Relaxed structures from a DFT study of the fcc Ir(111) / 4 atomic planes of hcp Re(0001) / fcc Ir(111) junction

They can include metastable forms and reference structures, such as a clean host or a free molecule. Learned potentials proposed many of the starting structures, and made any amorphous part.

The stack (Ir40Re16), relaxed in r2SCAN under constraints:
56
Lattice="5.4639 0 0 -2.732 4.7319 0 0 0 42" pbc="T T F"
Ir 0 1.577 6.5
Ir 2.732 1.577 6.5
Ir -1.366 3.943 6.5
Ir 1.366 3.943 6.5
Ir 1.366 0.789 8.714
Ir 4.098 0.789 8.714
Ir 0 3.155 8.714
Ir 2.732 3.155 8.714
Ir 0.001 0 10.908
Ir 2.733 0 10.908
Ir -1.365 2.366 10.908
Ir 1.367 2.366 10.908
Ir 0 1.577 13.121
Ir 2.732 1.577 13.121
Ir -1.366 3.943 13.121
Ir 1.366 3.943 13.121
Ir 1.366 0.786 15.392
Ir 4.098 0.786 15.392
Ir 0 3.152 15.392
Ir 2.732 3.152 15.392
Re 0.002 1.575 17.555
Re 2.734 1.575 17.555
Re -1.364 3.941 17.555
Re 1.368 3.941 17.555
Re 1.366 0.786 19.783
Re 4.098 0.786 19.783
Re 0 3.152 19.783
Re 2.732 3.152 19.783
Re 0.002 1.579 22.03
Re 2.733 1.579 22.03
Re -1.364 3.945 22.03
Re 1.368 3.945 22.03
Re 1.365 0.791 24.257
Re 4.097 0.791 24.257
Re -0.001 3.157 24.257
Re 2.731 3.157 24.257
Ir 0.001 1.579 26.421
Ir 2.733 1.579 26.421
Ir -1.365 3.945 26.421
Ir 1.367 3.945 26.421
Ir 1.368 0.788 28.691
Ir 4.1 0.788 28.691
Ir 0.002 3.154 28.691
Ir 2.734 3.154 28.691
Ir -1.366 2.365 30.904
Ir 1.366 2.365 30.904
Ir -2.732 4.731 30.904
Ir 0 4.731 30.904
Ir 0.001 1.577 33.098
Ir 2.733 1.577 33.098
Ir -1.365 3.943 33.098
Ir 1.367 3.943 33.098
Ir 1.367 0.788 35.312
Ir 4.099 0.788 35.312
Ir 0.001 3.154 35.312
Ir 2.733 3.154 35.312

The stack (Ir40Re16), relaxed in r2SCAN under constraints:
56
Lattice="5.4639 0 0 -2.732 4.7319 0 0 0 42" pbc="T T F"
Ir 0 1.577 6.5
Ir 2.732 1.577 6.5
Ir -1.366 3.943 6.5
Ir 1.366 3.943 6.5
Ir 1.366 0.789 8.714
Ir 4.098 0.789 8.714
Ir 0 3.155 8.714
Ir 2.732 3.155 8.714
Ir -1.365 2.365 10.9
Ir 1.367 2.365 10.9
Ir -2.731 4.731 10.9
Ir 0.001 4.731 10.9
Ir 0.003 1.576 13.117
Ir 2.735 1.576 13.117
Ir -1.363 3.942 13.117
Ir 1.369 3.942 13.117
Ir 0.003 0.001 15.403
Ir 2.735 0.001 15.403
Ir -1.363 2.367 15.403
Ir 1.369 2.367 15.403
Re 0.002 1.579 17.554
Re 2.734 1.579 17.554
Re -1.364 3.945 17.554
Re 1.368 3.945 17.554
Re 0.004 0.001 19.791
Re 2.736 0.001 19.791
Re -1.362 2.367 19.791
Re 1.37 2.367 19.791
Re 0.002 1.576 22.028
Re 2.734 1.576 22.028
Re -1.364 3.942 22.028
Re 1.368 3.942 22.028
Re -1.362 2.365 24.262
Re 1.37 2.365 24.262
Re -2.728 4.731 24.262
Re 0.004 4.731 24.262
Ir 0.003 1.577 26.423
Ir 2.735 1.577 26.423
Ir -1.363 3.942 26.423
Ir 1.369 3.942 26.423
Ir 0.002 0.001 28.694
Ir 2.734 0.001 28.694
Ir -1.364 2.367 28.694
Ir 1.368 2.367 28.694
Ir 1.37 0.79 30.907
Ir 4.101 0.79 30.907
Ir 0.004 3.156 30.907
Ir 2.736 3.156 30.907
Ir 0.002 1.579 33.101
Ir 2.734 1.579 33.101
Ir -1.363 3.945 33.101
Ir 1.368 3.945 33.101
Ir 0.002 0.002 35.315
Ir 2.734 0.002 35.315
Ir -1.363 2.368 35.315
Ir 1.368 2.368 35.315

The stack (Ir40Re16), relaxed in r2SCAN under constraints:
56
Lattice="5.4639 0 0 -2.732 4.7319 0 0 0 42" pbc="T T F"
Ir 0 1.577 6.5
Ir 2.732 1.577 6.5
Ir -1.366 3.943 6.5
Ir 1.366 3.943 6.5
Ir 1.366 0.789 8.714
Ir 4.098 0.789 8.714
Ir 0 3.155 8.714
Ir 2.732 3.155 8.714
Ir 0.001 0 10.908
Ir 2.733 0 10.908
Ir -1.365 2.366 10.908
Ir 1.367 2.366 10.908
Ir 0 1.577 13.121
Ir 2.732 1.577 13.121
Ir -1.366 3.943 13.121
Ir 1.366 3.943 13.121
Ir 1.366 0.786 15.392
Ir 4.098 0.786 15.392
Ir 0 3.152 15.392
Ir 2.732 3.152 15.392
Re 0.002 1.575 17.554
Re 2.734 1.575 17.554
Re -1.364 3.941 17.554
Re 1.368 3.941 17.554
Re 1.366 0.786 19.787
Re 4.098 0.786 19.787
Re 0 3.152 19.787
Re 2.732 3.152 19.787
Re 0.001 1.577 22.024
Re 2.733 1.577 22.024
Re -1.365 3.943 22.024
Re 1.367 3.943 22.024
Re 1.366 0.789 24.262
Re 4.098 0.789 24.262
Re 0 3.155 24.262
Re 2.732 3.155 24.262
Ir 0.001 1.577 26.412
Ir 2.733 1.577 26.412
Ir -1.365 3.943 26.412
Ir 1.367 3.943 26.412
Ir 1.367 0.786 28.698
Ir 4.098 0.786 28.698
Ir 0.001 3.152 28.698
Ir 2.732 3.152 28.698
Ir -0.001 1.576 30.915
Ir 2.731 1.576 30.915
Ir -1.367 3.942 30.915
Ir 1.365 3.942 30.915
Ir 1.364 2.365 33.101
Ir 4.096 2.365 33.101
Ir -0.002 4.731 33.101
Ir 2.73 4.731 33.101
Ir 1.364 0.787 35.315
Ir 4.096 0.787 35.315
Ir -0.002 3.153 35.315
Ir 2.73 3.153 35.315

The stack (Ir40Re16), relaxed in r2SCAN under constraints:
56
Lattice="5.4639 0 0 -2.732 4.7319 0 0 0 42" pbc="T T F"
Ir 1.364 0.786 6.5
Ir 4.095 0.786 6.5
Ir -0.002 3.152 6.5
Ir 2.729 3.152 6.5
Ir 1.364 2.363 8.714
Ir 4.095 2.363 8.714
Ir -0.002 4.729 8.714
Ir 2.73 4.729 8.714
Ir -0.001 1.574 10.9
Ir 2.73 1.574 10.9
Ir -1.367 3.94 10.9
Ir 1.365 3.94 10.9
Ir 1.366 0.785 13.117
Ir 4.098 0.785 13.117
Ir 0 3.151 13.117
Ir 2.732 3.151 13.117
Ir 0.001 1.575 15.403
Ir 2.733 1.575 15.403
Ir -1.365 3.941 15.403
Ir 1.367 3.941 15.403
Re 1.366 0.787 17.552
Re 4.098 0.787 17.552
Re 0 3.153 17.552
Re 2.732 3.153 17.552
Re 0.002 1.576 19.795
Re 2.734 1.576 19.795
Re -1.364 3.942 19.795
Re 1.368 3.942 19.795
Re 1.366 0.786 22.023
Re 4.098 0.786 22.023
Re 0 3.152 22.023
Re 2.732 3.152 22.023
Re 0.002 1.575 24.266
Re 2.734 1.575 24.266
Re -1.364 3.941 24.266
Re 1.368 3.941 24.266
Ir 1.367 0.787 26.415
Ir 4.098 0.787 26.415
Ir 0.001 3.153 26.415
Ir 2.733 3.153 26.415
Ir 0.001 1.577 28.701
Ir 2.733 1.577 28.701
Ir -1.365 3.943 28.701
Ir 1.367 3.943 28.701
Ir 1.369 0.788 30.918
Ir 4.101 0.788 30.918
Ir 0.003 3.154 30.918
Ir 2.735 3.154 30.918
Ir -1.362 2.365 33.104
Ir 1.37 2.365 33.104
Ir -2.728 4.731 33.104
Ir 0.004 4.731 33.104
Ir 0.004 1.576 35.318
Ir 2.736 1.576 35.318
Ir -1.362 3.942 35.318
Ir 1.37 3.942 35.318

The stack (Ir40Re16), relaxed in r2SCAN under constraints:
56
Lattice="5.4639 0 0 -2.732 4.7319 0 0 0 42" pbc="T T F"
Ir 0 1.577 6.5
Ir 2.732 1.577 6.5
Ir -1.366 3.943 6.5
Ir 1.366 3.943 6.5
Ir 1.366 0.789 8.714
Ir 4.098 0.789 8.714
Ir 0 3.155 8.714
Ir 2.732 3.155 8.714
Ir -1.365 2.365 10.905
Ir 1.367 2.365 10.905
Ir -2.731 4.731 10.905
Ir 0.001 4.731 10.905
Ir 0 1.575 13.116
Ir 2.732 1.575 13.116
Ir -1.366 3.941 13.116
Ir 1.366 3.941 13.116
Ir 1.365 0.785 15.408
Ir 4.097 0.785 15.408
Ir -0.001 3.151 15.408
Ir 2.731 3.151 15.408
Re 1.366 2.361 17.583
Re 4.098 2.361 17.583
Re 0 4.727 17.583
Re 2.732 4.727 17.583
Re 1.368 0.784 19.8
Re 4.1 0.784 19.8
Re 0.002 3.149 19.8
Re 2.734 3.149 19.8
Re 1.365 2.358 22.055
Re 4.097 2.358 22.055
Re -0.001 4.724 22.055
Re 2.731 4.724 22.055
Re 1.366 0.781 24.277
Re 4.098 0.781 24.277
Re 0 3.147 24.277
Re 2.732 3.147 24.277
Ir 1.364 2.359 26.442
Ir 4.096 2.359 26.442
Ir -0.002 4.724 26.442
Ir 2.73 4.724 26.442
Ir 1.364 0.785 28.712
Ir 4.096 0.785 28.712
Ir -0.002 3.151 28.712
Ir 2.73 3.151 28.712
Ir -0.001 1.573 30.925
Ir 2.731 1.573 30.925
Ir -1.367 3.939 30.925
Ir 1.365 3.939 30.925
Ir 1.364 2.362 33.119
Ir 4.096 2.362 33.119
Ir -0.002 4.728 33.119
Ir 2.73 4.728 33.119
Ir 1.364 0.784 35.333
Ir 4.096 0.784 35.333
Ir -0.002 3.15 35.333
Ir 2.73 3.15 35.333

The stack (Ir40Re16), relaxed in r2SCAN under constraints:
56
Lattice="5.4639 0 0 -2.732 4.7319 0 0 0 42" pbc="T T F"
Ir 0 1.577 6.5
Ir 2.732 1.577 6.5
Ir -1.366 3.943 6.5
Ir 1.366 3.943 6.5
Ir 1.366 0.789 8.714
Ir 4.098 0.789 8.714
Ir 0 3.155 8.714
Ir 2.732 3.155 8.714
Ir 0.001 0 10.908
Ir 2.733 0 10.908
Ir -1.365 2.366 10.908
Ir 1.367 2.366 10.908
Ir -0.001 1.578 13.121
Ir 2.731 1.578 13.121
Ir -1.367 3.943 13.121
Ir 1.365 3.943 13.121
Ir 1.366 0.786 15.391
Ir 4.098 0.786 15.391
Ir 0 3.151 15.391
Ir 2.732 3.151 15.391
Re 0.002 1.574 17.556
Re 2.734 1.574 17.556
Re -1.364 3.94 17.556
Re 1.368 3.94 17.556
Re 1.367 0.785 19.778
Re 4.099 0.785 19.778
Re 0.001 3.151 19.778
Re 2.733 3.151 19.778
Re 0.004 1.577 22.033
Re 2.736 1.577 22.033
Re -1.362 3.943 22.033
Re 1.37 3.943 22.033
Re 1.368 0.788 24.251
Re 4.1 0.788 24.251
Re 0.002 3.154 24.251
Re 2.734 3.154 24.251
Ir 0.001 1.578 26.425
Ir 2.733 1.578 26.425
Ir -1.365 3.944 26.425
Ir 1.367 3.944 26.425
Ir 0.002 0.002 28.717
Ir 2.734 0.002 28.717
Ir -1.364 2.368 28.717
Ir 1.368 2.368 28.717
Ir 1.369 0.792 30.928
Ir 4.101 0.792 30.928
Ir 0.003 3.158 30.928
Ir 2.735 3.158 30.928
Ir 0.002 1.582 33.119
Ir 2.734 1.582 33.119
Ir -1.364 3.948 33.119
Ir 1.368 3.948 33.119
Ir 0.002 0.005 35.333
Ir 2.734 0.005 35.333
Ir -1.364 2.371 35.333
Ir 1.368 2.371 35.333

One of the parted halves (Ir20Re16), relaxed in r2SCAN with the first 8 atoms held:
36
Lattice="5.4639 0 0 -2.732 4.7319 0 0 0 42" pbc="T T F"
Ir 0 1.577 6.5
Ir 2.732 1.577 6.5
Ir -1.366 3.943 6.5
Ir 1.366 3.943 6.5
Ir 1.366 0.789 8.714
Ir 4.098 0.789 8.714
Ir 0 3.155 8.714
Ir 2.732 3.155 8.714
Ir -1.365 2.365 10.909
Ir 1.367 2.365 10.909
Ir -2.731 4.731 10.909
Ir 0.001 4.731 10.909
Ir 0.003 1.576 13.121
Ir 2.735 1.576 13.121
Ir -1.363 3.942 13.121
Ir 1.369 3.942 13.121
Ir 1.372 0.782 15.387
Ir 4.104 0.782 15.387
Ir 0.006 3.148 15.387
Ir 2.738 3.148 15.387
Re 0.009 1.569 17.569
Re 2.74 1.569 17.569
Re -1.357 3.935 17.569
Re 1.374 3.935 17.569
Re 1.374 0.782 19.757
Re 4.106 0.782 19.757
Re 0.008 3.148 19.757
Re 2.74 3.148 19.757
Re 0.009 1.569 22.067
Re 2.741 1.569 22.067
Re -1.357 3.935 22.067
Re 1.375 3.935 22.067
Re 1.376 0.781 24.181
Re 4.108 0.781 24.181
Re 0.01 3.147 24.181
Re 2.742 3.147 24.181

One of the parted halves (Ir20), relaxed in r2SCAN with the first 8 atoms held:
20
Lattice="5.4639 0 0 -2.732 4.7319 0 0 0 42" pbc="T T F"
Ir 0.001 1.577 33.098
Ir 2.733 1.577 33.098
Ir -1.365 3.943 33.098
Ir 1.367 3.943 33.098
Ir 1.367 0.788 35.312
Ir 4.099 0.788 35.312
Ir 0.001 3.154 35.312
Ir 2.733 3.154 35.312
Ir 0.007 1.587 26.517
Ir 2.739 1.587 26.517
Ir -1.36 3.953 26.517
Ir 1.372 3.953 26.518
Ir 1.368 0.795 28.681
Ir 4.1 0.795 28.681
Ir 0.003 3.161 28.681
Ir 2.735 3.161 28.682
Ir 0.002 0.003 30.894
Ir 2.734 0.003 30.894
Ir -1.364 2.369 30.895
Ir 1.368 2.369 30.894
